Relaxed structures: Zn0.5Mg0.5S0.1875Se0.8125/ZnSe on ZnSe(001)

Each layer is strained to the substrate's lattice, and an alloy is one quasirandom cell.

Bulk Zn0.5Mg0.5S0.1875Se0.8125, strained in its (001) plane (8 Mg, 3 S, 13 Se and 8 Zn atoms), relaxed in r2SCAN+rVV10:
32
Lattice="7.9861 0 0 0 7.9861 0 0 0 11.7028" pbc="T T T"
Zn 7.955 0.031 0.739
Zn 4.038 0.086 0.684
Mg 4.099 3.904 0.795
Zn 7.904 3.967 0.832
Se 2.013 0.069 2.09
Se 5.985 0.012 2.179
Se 1.951 3.923 2.166
S 6.057 3.99 2.263
Zn 1.97 1.974 3.616
Zn 6.023 2.032 3.569
Mg 1.97 6.003 3.605
Zn 6.018 5.958 3.568
Se 4.011 2.016 4.962
Se 7.972 1.966 5.05
Se 4.065 5.953 5.029
Se 7.911 6.022 5.125
Mg 4.023 0.013 6.503
Zn 7.952 0.032 6.541
Mg 4.059 3.961 6.596
Mg 7.889 3.962 6.647
Se 1.95 0.032 7.987
Se 6.032 0.062 8.065
S 5.958 3.908 8.137
Se 1.999 3.997 8.069
Zn 5.955 2.021 9.546
Mg 5.99 5.933 9.503
Mg 2.053 1.996 9.613
Mg 1.969 6.03 9.567
S 4.087 1.965 10.982
Se 7.906 2.026 11.033
Se 4.005 6.021 11.065
Se 7.95 5.967 11.116

A superlattice of the two layers (10 Mg, 4 S, 44 Se and 38 Zn atoms), relaxed in r2SCAN:
96
Lattice="7.9861 0 0 0 7.9861 0 0 0 34.4897" pbc="T T T"
Zn 4.004 0.008 0.711
Zn 7.97 0.007 0.711
Mg 4.071 3.98 0.804
Zn 7.907 3.973 0.77
Se 1.991 0.029 2.115
Se 1.925 3.943 2.165
S 6.062 3.991 2.226
Se 5.992 7.972 2.155
Zn 6.017 2.025 3.536
Zn 1.969 1.973 3.591
Zn 6.022 5.944 3.564
Mg 1.957 5.989 3.647
Se 4.011 2.012 4.947
Se 7.966 1.954 5.029
Se 4.07 5.946 5.036
Se 7.897 6.001 5.144
Mg 4.02 0.014 6.502
Zn 7.947 0.027 6.534
Mg 4.073 3.948 6.596
Mg 7.899 3.932 6.641
Se 1.946 0.01 7.982
Se 6.029 0.067 8.061
S 5.97 3.907 8.136
Se 2.007 3.971 8.063
Mg 6.003 5.94 9.495
Mg 2.043 1.97 9.608
Zn 5.956 2.021 9.555
Mg 1.966 6.004 9.56
S 4.077 1.955 10.97
Se 7.906 2.025 11.042
Se 4.01 6.027 11.045
Se 7.952 5.963 11.12
Zn 4.038 0.084 12.389
Zn 7.947 0.029 12.454
Mg 4.097 3.905 12.455
Zn 7.902 3.966 12.555
Se 2.016 0.08 13.793
Se 5.976 0.019 13.902
Se 1.974 3.927 13.86
S 6.029 3.984 13.961
Zn 1.989 1.986 15.322
Zn 6.009 2.047 15.307
Zn 5.996 5.946 15.278
Mg 2.003 6.012 15.288
Se 0.001 2 16.749
Se 4.004 2.009 16.728
Se 4.055 5.989 16.769
Se 7.935 5.999 16.769
Zn 4.021 0.019 18.163
Zn 7.965 0.012 18.181
Zn 4.01 3.988 18.176
Zn 7.982 3.997 18.177
Se 2.004 0.009 19.569
Se 5.99 0.018 19.611
Se 2.003 4.001 19.584
Se 5.996 3.993 19.604
Zn 2.003 2.001 21.002
Zn 5.996 2.009 21.028
Zn 2.006 6.003 21.001
Zn 5.995 5.996 21.012
Se 0.013 2.005 22.431
Se 3.993 2.006 22.43
Se 0.01 6.001 22.424
Se 3.997 6 22.426
Zn 0.007 0.008 23.847
Zn 3.997 0.009 23.847
Zn 0.007 4.005 23.845
Zn 3.995 4.004 23.844
Se 2.002 0.007 25.268
Se 5.993 0.007 25.266
Se 2.002 4 25.265
Se 5.992 3.999 25.264
Zn 2 2.004 26.687
Zn 5.989 2.003 26.689
Zn 2 5.994 26.685
Zn 5.988 5.995 26.688
Se 0.003 2.002 28.103
Se 3.991 2 28.111
Se 0.003 5.989 28.098
Se 3.99 5.993 28.107
Zn 0.009 -0.001 29.512
Zn 3.979 0.001 29.529
Zn 0 3.998 29.524
Zn 3.988 3.998 29.528
Se 5.989 3.996 30.942
Se 5.997 7.977 30.919
Se 1.991 3.993 30.953
Se 1.983 7.983 30.957
Zn 5.997 1.977 32.334
Zn 1.981 1.997 32.378
Zn 1.979 5.984 32.383
Zn 5.996 6 32.357
Se 4.009 1.965 33.752
Se 7.959 2.004 33.793
Se 3.999 6.016 33.77
Se 7.967 5.97 33.814
